Relaxed surfaces of NaCu3O4 (Pmmm)

Miller indices refer to the conventional cell with roughly a = 2.8 Å, b = 5.2 Å, c = 5.7 Å. A slab's termination, or an adsorbate's site, needn't be the most stable one. Unless it was free, the lattice is the bulk crystal's, which may come from another functional.

A (001) slab with O added as an adsorbate (12 Cu, 4 Na and 17 O atoms, net moment 0.2 μB), relaxed in RPBE with the first 23 atoms held:
33
Lattice="5.2475 0 0 0 5.7462 0 0 0 27.3992" pbc="T T F"
Na 2.624 2.874 6.596
Cu 0 0.001 7.832
O 1.266 1.455 7.854
O 3.981 1.455 7.854
O 1.267 4.293 7.853
O 3.981 4.293 7.853
Cu 0 2.874 7.954
Cu 2.624 1.42 9.299
Cu 2.624 4.328 9.299
Cu 0 0 10.705
O 1.283 1.431 10.749
O 3.965 1.431 10.749
Cu 0 2.874 10.716
O 1.283 4.316 10.749
O 3.965 4.316 10.749
Na 2.624 2.875 12.449
Na 2.624 0.002 12.451
O 1.283 1.446 14.15
O 3.965 1.446 14.15
O 1.283 4.308 14.149
O 3.965 4.308 14.149
Cu 0 0.004 14.184
Cu 0 2.877 14.194
Cu 2.623 1.454 15.579
Cu 2.704 4.311 15.588
O 1.364 1.436 17.012
O 1.448 4.335 17.045
O 4.135 4.34 16.997
Cu 0.162 5.741 16.991
Cu 0.179 2.923 17.072
O 4.112 1.475 17.347
O 3.729 1.485 18.688
Na 2.782 5.128 18.677

A (001) slab with Cl added as an adsorbate (1 Cl, 12 Cu, 4 Na and 16 O atoms), relaxed in RPBE with the first 23 atoms held:
33
Lattice="5.2475 0 0 0 5.7462 0 0 0 27.3992" pbc="T T F"
Na 2.624 2.874 6.596
Cu 0 0.001 7.832
O 1.266 1.455 7.854
O 3.981 1.455 7.854
O 1.267 4.293 7.853
O 3.981 4.293 7.853
Cu 0 2.874 7.954
Cu 2.624 1.42 9.299
Cu 2.624 4.328 9.299
Cu 0 0 10.705
O 1.283 1.431 10.749
O 3.965 1.431 10.749
Cu 0 2.874 10.716
O 1.283 4.316 10.749
O 3.965 4.316 10.749
Na 2.624 2.875 12.449
Na 2.624 0.002 12.451
O 1.283 1.446 14.15
O 3.965 1.446 14.15
O 1.283 4.308 14.149
O 3.965 4.308 14.149
Cu 0 0.004 14.184
Cu 0 2.877 14.194
Cu 2.624 1.456 15.584
Cu 2.624 4.298 15.584
Cu 0 0.005 17.049
O 1.275 1.443 16.972
O 3.972 1.443 16.972
Cu 0 2.878 16.986
O 1.275 4.313 16.971
O 3.972 4.313 16.971
Na 2.623 0.018 18.891
Cl 5.246 0.006 19.702

A (001) slab (12 Cu, 4 Na and 16 O atoms), relaxed in RPBE with the first 23 atoms held:
32
Lattice="5.2475 0 0 0 5.7462 0 0 0 27.3992" pbc="T T F"
Na 2.624 2.874 6.596
Cu 0 0.001 7.832
O 1.266 1.455 7.854
O 3.981 1.455 7.854
O 1.267 4.293 7.853
O 3.981 4.293 7.853
Cu 0 2.874 7.954
Cu 2.624 1.42 9.299
Cu 2.624 4.328 9.299
Cu 0 0 10.705
O 1.283 1.431 10.749
O 3.965 1.431 10.749
Cu 0 2.874 10.716
O 1.283 4.316 10.749
O 3.965 4.316 10.749
Na 2.624 2.875 12.449
Na 2.624 0.002 12.451
O 1.283 1.446 14.15
O 3.965 1.446 14.15
O 1.283 4.308 14.149
O 3.965 4.308 14.149
Cu 0 0.004 14.184
Cu 0 2.877 14.194
Cu 2.624 1.455 15.6
Cu 2.624 4.291 15.599
Cu 0 5.743 16.945
O 1.266 1.415 17.045
O 3.981 1.415 17.045
O 1.266 4.324 17.045
O 3.981 4.324 17.045
Cu 0 2.87 17.065
Na 2.624 5.74 18.299
